Relaxed structures from a DFT study of interstitial Fe at the perfect screw dislocation in Si (Fd-3m)

They can include metastable forms and reference structures, such as a clean host or a free molecule. Learned potentials proposed many of the starting structures, and made any amorphous part.

The defect in the dipole's cell (FeSi576, net moment 2 μB), relaxed in r2SCAN:
577
Lattice="20.3435 -18.8596 1.9249 19.8426 18.8596 -1.9245 0 0 15.3992" pbc="T T T"
Si 28.891 9.814 -0.949
Si 13.284 8.966 -0.688
Si 26.657 9.073 -0.729
Si 13.279 6.61 -0.624
Si 15.504 9.772 -0.55
Si 24.412 13.009 -0.572
Si 17.763 5.876 -0.459
Si 24.439 5.927 -0.525
Si 19.973 9.04 -0.49
Si 22.195 9.845 -0.532
Si 15.504 12.13 -0.519
Si 22.188 12.203 -0.482
Si 19.982 6.683 -0.447
Si 17.722 12.934 -0.443
Si 17.791 3.522 -0.319
Si 17.701 15.289 -0.313
Si 19.912 16.105 -0.291
Si 13.57 -0.453 0.049
Si 15.735 0.364 -0.028
Si 39.061 0.385 0.009
Si 19.851 18.456 -0.045
Si 5.596 0.441 0.081
Si 28.78 0.53 0.296
Si 24.643 -3.506 0.397
Si 13.504 -2.812 0.36
Si 5.486 2.786 0.358
Si 34.524 3.462 0.376
Si 26.864 -2.698 0.54
Si 32.289 2.625 0.524
Si 11.319 -3.702 0.643
Si 7.718 3.509 0.608
Fe 32.285 5.025 0.629
Si 11.306 -6.02 0.717
Si 7.711 5.884 0.703
Si 29.144 -6.669 0.84
Si 30.011 6.67 0.838
Si 30.029 9.027 0.925
Si 9.055 -6.686 1.046
Si 9.925 9.017 0.971
Si 9.926 6.653 1.05
Si 31.359 -5.899 1.186
Si 27.742 3.681 1.243
Si 27.767 5.996 1.179
Si 12.161 9.762 1.192
Si 25.546 9.849 1.243
Si 31.352 -3.524 1.281
Si 14.409 5.845 1.348
Si 25.545 12.214 1.303
Si 6.763 -2.665 1.379
Si 12.204 2.678 1.351
Si 16.632 6.645 1.441
Si 23.323 6.707 1.41
Si 16.626 9.002 1.391
Si 23.318 9.065 1.376
Si 18.846 9.806 1.434
Si 14.38 12.914 1.393
Si 4.545 -3.488 1.501
Si 33.583 -2.799 1.528
Si 25.56 2.792 1.533
Si 14.425 3.487 1.494
Si 21.103 5.904 1.486
Si 18.838 12.162 1.476
Si 21.056 12.968 1.466
Si 10.286 -0.55 1.603
Si 18.915 2.736 1.64
Si 21.126 3.547 1.618
Si 21.028 15.322 1.606
Si 33.476 -0.451 1.811
Si 25.499 0.433 1.843
Si 23.335 -0.382 1.919
Si 2.197 0.416 1.907
Si 12.405 0.354 1.883
Si 18.988 0.385 1.905
Si 35.701 0.363 1.908
Si 16.782 -0.431 1.955
Si 6.676 -0.339 2.028
Si 19.156 -16.122 2.18
Si 21.367 -15.306 2.201
Si 21.278 -3.54 2.21
Si 16.832 -2.784 2.186
Si 21.348 -12.952 2.332
Si 19.088 -6.7 2.338
Si 21.307 -5.894 2.349
Si 14.62 -3.589 2.29
Si 23.488 -2.724 2.256
Si 35.646 2.707 2.261
Si 4.361 3.575 2.284
Si 14.691 -13.019 2.449
Si 16.904 -12.212 2.377
Si 23.566 -12.148 2.408
Si 16.874 -9.854 2.424
Si 23.565 -9.79 2.44
Si 19.098 -9.056 2.381
Si 14.632 -5.944 2.42
Si 25.79 -6.627 2.515
Si 10.154 -2.774 2.511
Si 12.413 -9.086 2.618
Si 25.785 -8.983 2.578
Si 12.416 -6.739 2.629
Si 28.04 -3.494 2.585
Si 31.15 3.472 2.551
Si 28.027 -5.862 2.704
Si 8.813 2.868 2.655
Si 31.149 5.858 2.709
Si 28.805 0.567 2.811
Si 8.71 0.562 2.931
Si 28.894 9.828 2.9
Si 7.934 -5.867 3.037
Si 11.059 5.85 3.044
Si 32.508 -6.747 3.109
Si 28.9 2.877 3.08
Si 26.664 9.071 3.146
Si 7.946 -3.498 3.155
Si 30.248 -2.768 3.228
Si 11.061 3.483 3.183
Si 13.284 6.636 3.232
Si 26.662 6.713 3.161
Si 13.277 8.998 3.168
Si 24.438 5.931 3.332
Si 15.504 9.781 3.299
Si 22.192 9.838 3.315
Si 15.497 12.138 3.33
Si 24.409 12.998 3.267
Si 34.711 -3.589 3.446
Si 17.756 5.869 3.389
Si 19.976 6.677 3.399
Si 19.97 9.033 3.357
Si 22.187 12.195 3.365
Si 17.716 12.941 3.408
Si 3.395 -2.719 3.483
Si 15.564 2.698 3.475
Si 17.78 3.513 3.527
Si 24.453 3.577 3.457
Si 17.693 15.297 3.54
Si 36.924 -2.784 3.551
Si 22.243 2.767 3.565
Si 19.905 16.107 3.564
Si 26.77 -0.337 3.715
Si 3.242 -0.378 3.821
Si 36.876 -0.431 3.782
Si 15.606 0.356 3.83
Si 22.29 0.417 3.833
Si 39.082 0.384 3.835
Si 19.833 18.457 3.83
Si 13.381 -0.459 3.931
Si 20.101 -0.402 3.86
Si 5.407 0.436 3.899
Si 32.499 0.359 3.859
Si 22.494 -16.094 4.1
Si 18.025 -15.348 4.137
Si 17.951 -3.57 4.127
Si 20.162 -2.754 4.105
Si 30.38 -0.545 4.138
Si 24.637 -3.486 4.243
Si 13.49 -2.804 4.209
Si 5.473 2.795 4.209
Si 34.518 3.484 4.248
Si 18.011 -12.992 4.284
Si 24.688 -12.931 4.335
Si 20.231 -12.18 4.268
Si 20.22 -9.823 4.308
Si 15.754 -6.726 4.333
Si 22.438 -6.658 4.299
Si 17.972 -5.925 4.257
Si 13.536 -12.235 4.432
Si 15.753 -9.083 4.365
Si 22.443 -9.017 4.35
Si 24.661 -5.849 4.395
Si 26.857 -2.664 4.362
Si 32.3 2.683 4.387
Si 26.911 -12.149 4.506
Si 13.532 -9.885 4.493
Si 26.911 -9.794 4.519
Si 11.258 -3.526 4.458
Si 7.658 3.685 4.494
Si 11.266 -5.901 4.555
Si 7.67 6.005 4.569
Si 29.147 -6.685 4.694
Si 30.011 6.654 4.704
Si 29.14 -9.043 4.766
Si 9.93 9.026 4.823
Si 30.02 9.018 4.765
Si 9.051 -6.668 4.903
Si 9.922 6.668 4.896
Si 31.399 -6.021 5.02
Si 27.797 5.884 5.042
Si 31.411 -3.701 5.094
Si 27.809 3.51 5.132
Si 12.159 9.777 5.07
Si 25.532 9.871 5.089
Si 6.772 -2.696 5.2
Si 12.214 2.649 5.228
Si 14.409 5.833 5.195
Si 16.626 9 5.239
Si 23.313 9.066 5.226
Si 25.531 12.225 5.156
Si 4.551 -3.504 5.339
Si 14.433 3.47 5.347
Si 21.096 5.907 5.334
Si 16.631 6.641 5.291
Si 23.314 6.709 5.26
Si 18.849 9.805 5.282
Si 18.842 12.163 5.322
Si 14.382 12.912 5.253
Si 21.063 12.971 5.313
Si 33.597 -2.813 5.379
Si 25.578 2.787 5.383
Si 8.691 0.532 5.452
Si 18.906 2.737 5.486
Si 21.117 3.552 5.465
Si 21.039 15.328 5.451
Si 33.664 -0.455 5.69
Si 6.572 -0.372 5.733
Si 18.968 0.385 5.731
Si 25.688 0.442 5.66
Si 16.778 -0.434 5.759
Si 23.463 -0.373 5.761
Si 2.196 0.414 5.806
Si 35.829 0.36 5.766
Si 12.301 0.323 5.877
Si 19.164 -16.126 6.023
Si 21.376 -15.315 6.046
Si 16.825 -2.785 6.027
Si 14.614 -3.594 6.135
Si 21.289 -3.53 6.064
Si 23.505 -2.715 6.115
Si 35.675 2.7 6.103
Si 4.358 3.574 6.139
Si 21.355 -12.958 6.181
Si 16.877 -12.213 6.225
Si 19.097 -9.051 6.233
Si 19.092 -6.695 6.192
Si 21.312 -5.887 6.201
Si 14.655 -13.023 6.316
Si 23.574 -12.154 6.258
Si 16.875 -9.856 6.275
Si 23.566 -9.798 6.289
Si 14.631 -5.948 6.261
Si 12.408 -9.089 6.442
Si 25.792 -9.015 6.421
Si 12.408 -6.732 6.432
Si 25.786 -6.652 6.358
Si 28.009 -3.5 6.406
Si 8.822 2.755 6.361
Si 31.124 3.478 6.435
Si 28.011 -5.867 6.546
Si 10.164 -2.883 6.505
Si 31.139 5.846 6.558
Si 30.361 -0.578 6.659
Si 28.89 9.814 6.747
Si 10.267 -0.577 6.781
Si 7.918 -5.863 6.895
Si 30.257 -2.885 6.934
Si 11.042 5.846 6.886
Si 32.503 -6.727 7.007
Si 7.916 -3.497 7.034
Si 11.03 3.478 7.005
Si 26.65 6.726 6.967
Si 13.284 8.966 7.011
Si 26.655 9.074 6.97
Si 28.915 2.756 7.078
Si 13.279 6.61 7.075
Si 15.504 9.772 7.149
Si 24.412 13.008 7.127
Si 17.763 5.877 7.241
Si 24.436 5.927 7.174
Si 19.973 9.04 7.209
Si 22.195 9.845 7.167
Si 15.504 12.129 7.181
Si 22.188 12.203 7.217
Si 34.709 -3.594 7.303
Si 3.414 -2.72 7.325
Si 15.581 2.706 7.334
Si 24.45 3.572 7.302
Si 19.981 6.683 7.253
Si 17.722 12.933 7.257
Si 36.919 -2.785 7.412
Si 22.238 2.767 7.405
Si 17.791 3.523 7.381
Si 17.701 15.288 7.387
Si 19.912 16.104 7.409
Si 32.396 0.32 7.563
Si 22.287 0.414 7.636
Si 13.57 -0.452 7.749
Si 3.372 -0.377 7.68
Si 20.081 -0.403 7.686
Si 26.665 -0.371 7.707
Si 36.874 -0.435 7.68
Si 15.735 0.364 7.672
Si 39.063 0.385 7.708
Si 19.851 18.456 7.655
Si 5.596 0.441 7.78
Si 22.489 -16.092 7.96
Si 18.041 -15.339 7.982
Si 17.943 -3.565 7.973
Si 20.154 -2.753 7.951
Si 28.784 0.532 7.986
Si 18.011 -12.985 8.122
Si 20.23 -12.179 8.111
Si 22.437 -6.663 8.149
Si 17.965 -5.921 8.106
Si 24.645 -3.504 8.097
Si 13.504 -2.811 8.06
Si 5.486 2.786 8.057
Si 34.525 3.47 8.084
Si 24.691 -12.93 8.194
Si 20.223 -9.824 8.155
Si 15.751 -9.082 8.215
Si 22.444 -9.02 8.198
Si 15.746 -6.725 8.183
Si 24.66 -5.863 8.242
Si 26.866 -2.695 8.239
Si 32.308 2.644 8.212
Si 13.527 -12.232 8.283
Si 13.524 -9.868 8.346
Si 11.319 -3.702 8.344
Si 7.718 3.509 8.307
Si 26.906 -12.129 8.405
Si 26.908 -9.778 8.397
Si 11.306 -6.021 8.418
Si 7.711 5.884 8.403
Si 29.144 -6.67 8.539
Si 30.015 6.669 8.547
Si 29.144 -9.034 8.618
Si 30.023 9.028 8.622
Si 9.055 -6.686 8.744
Si 9.925 9.017 8.671
Si 9.926 6.653 8.75
Si 31.359 -5.901 8.885
Si 27.753 3.684 8.948
Si 27.764 6.003 8.876
Si 12.161 9.761 8.892
Si 25.546 9.849 8.943
Si 31.352 -3.527 8.98
Si 14.409 5.845 9.047
Si 25.545 12.214 9.003
Si 6.763 -2.664 9.078
Si 12.204 2.678 9.05
Si 16.632 6.645 9.141
Si 23.322 6.708 9.109
Si 16.626 9.002 9.091
Si 23.318 9.065 9.076
Si 18.847 9.806 9.134
Si 14.381 12.911 9.094
Si 4.544 -3.488 9.201
Si 33.585 -2.806 9.229
Si 25.567 2.795 9.232
Si 14.425 3.487 9.193
Si 21.103 5.904 9.185
Si 18.838 12.162 9.176
Si 21.056 12.968 9.166
Si 10.286 -0.549 9.303
Si 18.916 2.736 9.34
Si 21.127 3.547 9.318
Si 21.028 15.321 9.306
Si 33.477 -0.462 9.508
Si 25.5 0.435 9.542
Si 23.335 -0.381 9.618
Si 2.197 0.416 9.607
Si 12.405 0.354 9.583
Si 18.988 0.385 9.605
Si 35.701 0.356 9.606
Si 16.782 -0.431 9.655
Si 6.676 -0.339 9.727
Si 19.16 -16.122 9.877
Si 21.37 -15.306 9.9
Si 21.278 -3.54 9.909
Si 16.832 -2.784 9.886
Si 21.349 -12.951 10.03
Si 19.088 -6.701 10.038
Si 21.307 -5.894 10.049
Si 14.62 -3.589 9.99
Si 23.489 -2.723 9.956
Si 35.661 2.7 9.954
Si 4.361 3.575 9.984
Si 16.883 -12.221 10.072
Si 23.567 -12.147 10.106
Si 16.875 -9.863 10.123
Si 23.565 -9.79 10.14
Si 19.097 -9.057 10.08
Si 14.632 -5.944 10.12
Si 14.66 -13.027 10.159
Si 25.79 -6.627 10.214
Si 10.154 -2.774 10.211
Si 12.415 -9.092 10.321
Si 25.785 -8.983 10.277
Si 12.417 -6.743 10.329
Si 28.04 -3.495 10.284
Si 31.157 3.476 10.262
Si 28.028 -5.863 10.403
Si 8.813 2.868 10.355
Si 31.158 5.842 10.392
Si 28.802 0.561 10.507
Si 8.71 0.562 10.631
Si 28.891 9.833 10.599
Si 7.934 -5.865 10.735
Si 11.059 5.85 10.744
Si 32.508 -6.748 10.809
Si 28.908 2.865 10.788
Si 26.663 9.072 10.848
Si 7.946 -3.497 10.854
Si 30.249 -2.771 10.926
Si 11.061 3.483 10.883
Si 13.283 6.635 10.932
Si 26.662 6.714 10.863
Si 13.277 8.998 10.868
Si 24.439 5.931 11.031
Si 15.504 9.78 11
Si 22.192 9.838 11.015
Si 15.498 12.136 11.031
Si 24.409 12.999 10.967
Si 34.713 -3.594 11.147
Si 17.757 5.869 11.089
Si 19.977 6.677 11.099
Si 19.971 9.033 11.057
Si 22.187 12.195 11.065
Si 17.716 12.941 11.109
Si 3.394 -2.719 11.183
Si 15.564 2.698 11.175
Si 17.78 3.513 11.227
Si 24.457 3.577 11.157
Si 17.693 15.297 11.241
Si 36.924 -2.786 11.251
Si 22.246 2.768 11.264
Si 19.905 16.107 11.264
Si 26.769 -0.34 11.414
Si 3.241 -0.378 11.521
Si 36.874 -0.433 11.482
Si 15.606 0.356 11.53
Si 22.292 0.417 11.532
Si 39.081 0.383 11.534
Si 19.831 18.458 11.529
Si 13.381 -0.459 11.631
Si 20.102 -0.402 11.559
Si 5.407 0.436 11.599
Si 32.501 0.354 11.552
Si 22.495 -16.094 11.799
Si 18.034 -15.346 11.835
Si 17.952 -3.57 11.826
Si 20.163 -2.754 11.805
Si 30.381 -0.547 11.833
Si 24.636 -3.487 11.943
Si 13.49 -2.804 11.908
Si 5.472 2.795 11.909
Si 34.527 3.483 11.935
Si 18.011 -12.99 11.974
Si 24.687 -12.931 12.034
Si 20.23 -12.18 11.965
Si 20.221 -9.823 12.007
Si 22.443 -9.017 12.05
Si 15.755 -6.727 12.032
Si 22.438 -6.658 11.999
Si 17.973 -5.925 11.957
Si 13.543 -12.244 12.132
Si 15.757 -9.085 12.064
Si 24.661 -5.849 12.095
Si 26.856 -2.666 12.062
Si 32.311 2.678 12.092
Si 26.91 -12.149 12.206
Si 13.54 -9.891 12.2
Si 26.911 -9.794 12.219
Si 11.259 -3.528 12.158
Si 7.657 3.686 12.194
Si 11.267 -5.903 12.255
Si 7.67 6.005 12.269
Si 29.147 -6.685 12.393
Si 30.001 6.668 12.363
Si 29.14 -9.043 12.466
Si 9.929 9.026 12.523
Si 30.018 9.028 12.466
Si 9.05 -6.665 12.601
Si 9.922 6.668 12.595
Si 31.399 -6.021 12.72
Si 27.798 5.879 12.744
Si 31.411 -3.702 12.794
Si 27.817 3.503 12.838
Si 12.158 9.778 12.77
Si 25.532 9.872 12.791
Si 6.772 -2.696 12.899
Si 12.214 2.649 12.928
Si 14.409 5.832 12.895
Si 16.627 9 12.939
Si 23.313 9.066 12.927
Si 25.531 12.226 12.856
Si 4.551 -3.504 13.039
Si 14.433 3.47 13.047
Si 21.098 5.907 13.034
Si 16.631 6.641 12.991
Si 23.316 6.709 12.961
Si 18.849 9.805 12.982
Si 18.843 12.163 13.022
Si 14.382 12.913 12.953
Si 21.063 12.971 13.013
Si 33.597 -2.817 13.078
Si 25.582 2.786 13.084
Si 8.691 0.532 13.152
Si 18.907 2.737 13.185
Si 21.118 3.552 13.164
Si 21.039 15.328 13.15
Si 33.665 -0.459 13.383
Si 6.572 -0.372 13.432
Si 18.968 0.385 13.431
Si 25.689 0.442 13.361
Si 16.779 -0.435 13.458
Si 23.464 -0.374 13.461
Si 2.195 0.414 13.505
Si 35.828 0.362 13.464
Si 12.301 0.323 13.577
Si 19.165 -16.126 13.723
Si 21.376 -15.315 13.747
Si 16.825 -2.785 13.726
Si 14.615 -3.595 13.834
Si 21.289 -3.53 13.763
Si 23.505 -2.716 13.815
Si 35.671 2.704 13.794
Si 4.357 3.574 13.84
Si 21.354 -12.959 13.879
Si 16.886 -12.214 13.921
Si 19.098 -9.051 13.933
Si 19.093 -6.695 13.891
Si 21.313 -5.887 13.901
Si 14.67 -13.026 14.016
Si 23.573 -12.155 13.957
Si 16.877 -9.857 13.975
Si 23.566 -9.798 13.989
Si 14.631 -5.949 13.96
Si 12.41 -9.093 14.146
Si 25.792 -9.015 14.121
Si 12.409 -6.735 14.132
Si 25.786 -6.652 14.058
Si 28.008 -3.5 14.106
Si 8.822 2.755 14.061
Si 31.106 3.485 14.11
Si 28.011 -5.867 14.245
Si 10.164 -2.883 14.204
Si 31.11 5.856 14.209
Si 30.351 -0.575 14.353
Si 10.267 -0.577 14.48
Si 7.918 -5.863 14.595
Si 30.257 -2.883 14.634
Si 11.042 5.846 14.586
Si 32.503 -6.727 14.707
Si 7.916 -3.498 14.734
Si 11.03 3.478 14.705
Si 26.655 6.725 14.669
Si 28.917 2.75 14.788
Si 34.709 -3.593 15.003
Si 3.414 -2.72 15.025
Si 15.581 2.706 15.034
Si 24.449 3.572 15
Si 36.919 -2.782 15.112
Si 22.237 2.767 15.104
Si 32.39 0.307 15.256
Si 22.288 0.414 15.335
Si 3.371 -0.377 15.379
Si 20.081 -0.403 15.385
Si 26.664 -0.375 15.408
Si 36.871 -0.432 15.38
Si 22.488 -16.092 15.661
Si 18.039 -15.342 15.682
Si 17.943 -3.565 15.673
Si 20.154 -2.753 15.65
Si 18.015 -12.989 15.818
Si 20.232 -12.179 15.812
Si 22.437 -6.664 15.849
Si 17.965 -5.922 15.806
Si 24.69 -12.93 15.894
Si 20.223 -9.824 15.855
Si 15.748 -9.084 15.914
Si 22.444 -9.02 15.898
Si 15.746 -6.726 15.883
Si 24.659 -5.864 15.942
Si 13.534 -12.238 15.967
Si 26.905 -12.129 16.104
Si 13.522 -9.874 16.054
Si 26.908 -9.778 16.097
Si 29.144 -9.033 16.318
